Relaxed crystal structures

Lu5Ir2 (C2/c), relaxed in r2SCAN:
{"group": "C2/c", "cell": {"a": 15.127, "b": 6.372, "c": 7.063, "beta": 97.02}, "sites": [["Lu", "8f", 0.0908, 0.1227, 0.4201], ["Lu", "8f", 0.2212, 0.5646, 0.3186], ["Lu", "4e", 0, 0.5706, 0.25], ["Ir", "8f", 0.1087, 0.2805, 0.0715]]}

BaLu3Ir4 (P4/mmm), relaxed in r2SCAN:
{"group": "P4/mmm", "cell": {"a": 3.316, "c": 14.64}, "sites": [["Ba", "1a", 0, 0, 0], ["Lu", "2g", 0, 0, 0.2653], ["Lu", "1b", 0, 0, 0.5], ["Ir", "2h", 0.5, 0.5, 0.1592], ["Ir", "2h", 0.5, 0.5, 0.3849]]}

BaLu11Ir12 (P4/mmm), relaxed in r2SCAN:
{"group": "P4/mmm", "cell": {"a": 3.304, "c": 41.939}, "sites": [["Ba", "1a", 0, 0, 0], ["Lu", "2g", 0, 0, 0.093], ["Lu", "2g", 0, 0, 0.175], ["Lu", "2g", 0, 0, 0.2565], ["Lu", "2g", 0, 0, 0.3378], ["Lu", "2g", 0, 0, 0.4189], ["Lu", "1b", 0, 0, 0.5], ["Ir", "2h", 0.5, 0.5, 0.0559], ["Ir", "2h", 0.5, 0.5, 0.1353], ["Ir", "2h", 0.5, 0.5, 0.2163], ["Ir", "2h", 0.5, 0.5, 0.2974], ["Ir", "2h", 0.5, 0.5, 0.3785], ["Ir", "2h", 0.5, 0.5, 0.4595]]}

SrLu11Ir12 (P4/mmm), relaxed in r2SCAN:
{"group": "P4/mmm", "cell": {"a": 3.308, "c": 41.412}, "sites": [["Sr", "1a", 0, 0, 0], ["Lu", "2g", 0, 0, 0.0892], ["Lu", "2g", 0, 0, 0.1717], ["Lu", "2g", 0, 0, 0.2539], ["Lu", "2g", 0, 0, 0.336], ["Lu", "2g", 0, 0, 0.418], ["Lu", "1b", 0, 0, 0.5], ["Ir", "2h", 0.5, 0.5, 0.0519], ["Ir", "2h", 0.5, 0.5, 0.1317], ["Ir", "2h", 0.5, 0.5, 0.2133], ["Ir", "2h", 0.5, 0.5, 0.2951], ["Ir", "2h", 0.5, 0.5, 0.3771], ["Ir", "2h", 0.5, 0.5, 0.459]]}

LuIrSi (Pnma), relaxed in r2SCAN:
{"group": "Pnma", "cell": {"a": 6.667, "b": 4.143, "c": 7.385}, "sites": [["Lu", "4c", 0.0064, 0.25, 0.6873], ["Ir", "4c", 0.1584, 0.25, 0.064], ["Si", "4c", 0.2948, 0.25, 0.3857]]}

LaLu3Ir4 (P4/mmm), relaxed in r2SCAN:
{"group": "P4/mmm", "cell": {"a": 3.319, "c": 14.204}, "sites": [["La", "1a", 0, 0, 0], ["Lu", "2g", 0, 0, 0.2598], ["Lu", "1b", 0, 0, 0.5], ["Ir", "2h", 0.5, 0.5, 0.1444], ["Ir", "2h", 0.5, 0.5, 0.3811]]}

Lu3AcIr4 (P4/mmm), relaxed in r2SCAN:
{"group": "P4/mmm", "cell": {"a": 3.356, "c": 14.26}, "sites": [["Ac", "1a", 0, 0, 0], ["Lu", "2g", 0, 0, 0.2632], ["Lu", "1b", 0, 0, 0.5], ["Ir", "2h", 0.5, 0.5, 0.1515], ["Ir", "2h", 0.5, 0.5, 0.3831]]}

LaLu7Ir8 (P4/mmm), relaxed in r2SCAN:
{"group": "P4/mmm", "cell": {"a": 3.304, "c": 27.915}, "sites": [["La", "1a", 0, 0, 0], ["Lu", "2g", 0, 0, 0.1331], ["Lu", "2g", 0, 0, 0.2559], ["Lu", "2g", 0, 0, 0.3781], ["Lu", "1b", 0, 0, 0.5], ["Ir", "2h", 0.5, 0.5, 0.074], ["Ir", "2h", 0.5, 0.5, 0.1956], ["Ir", "2h", 0.5, 0.5, 0.3175], ["Ir", "2h", 0.5, 0.5, 0.4392]]}

SrLu11Ir12 (P4/mmm), relaxed in r2SCAN:
{"group": "P4/mmm", "cell": {"a": 3.328, "c": 81.877}, "sites": [["Sr", "2g", 0, 0, 0.0242], ["Lu", "2g", 0, 0, 0.0697], ["Lu", "2g", 0, 0, 0.1112], ["Lu", "2g", 0, 0, 0.1523], ["Lu", "2g", 0, 0, 0.1933], ["Lu", "2g", 0, 0, 0.2343], ["Lu", "2g", 0, 0, 0.2752], ["Lu", "2g", 0, 0, 0.3161], ["Lu", "2g", 0, 0, 0.357], ["Lu", "2g", 0, 0, 0.3979], ["Lu", "2g", 0, 0, 0.4387], ["Lu", "2g", 0, 0, 0.4796], ["Ir", "1c", 0.5, 0.5, 0], ["Ir", "2h", 0.5, 0.5, 0.0512], ["Ir", "2h", 0.5, 0.5, 0.0912], ["Ir", "2h", 0.5, 0.5, 0.132], ["Ir", "2h", 0.5, 0.5, 0.1729], ["Ir", "2h", 0.5, 0.5, 0.2139], ["Ir", "2h", 0.5, 0.5, 0.2548], ["Ir", "2h", 0.5, 0.5, 0.2957], ["Ir", "2h", 0.5, 0.5, 0.3366], ["Ir", "2h", 0.5, 0.5, 0.3774], ["Ir", "2h", 0.5, 0.5, 0.4183], ["Ir", "2h", 0.5, 0.5, 0.4591], ["Ir", "1d", 0.5, 0.5, 0.5]]}

SrLu11Ir12 (Cmmm), relaxed in r2SCAN:
{"group": "Cmmm", "cell": {"a": 13.493, "b": 20.157, "c": 3.326}, "sites": [["Sr", "2a", 0, 0, 0], ["Lu", "2b", 0.5, 0, 0], ["Lu", "4g", 0.2514, 0, 0], ["Lu", "4i", 0, 0.1664, 0], ["Lu", "4i", 0, 0.3332, 0], ["Lu", "8p", 0.2529, 0.168, 0], ["Ir", "8q", 0.136, 0.0899, 0.5], ["Ir", "8q", 0.3768, 0.0834, 0.5], ["Ir", "8q", 0.1235, 0.2496, 0.5]]}
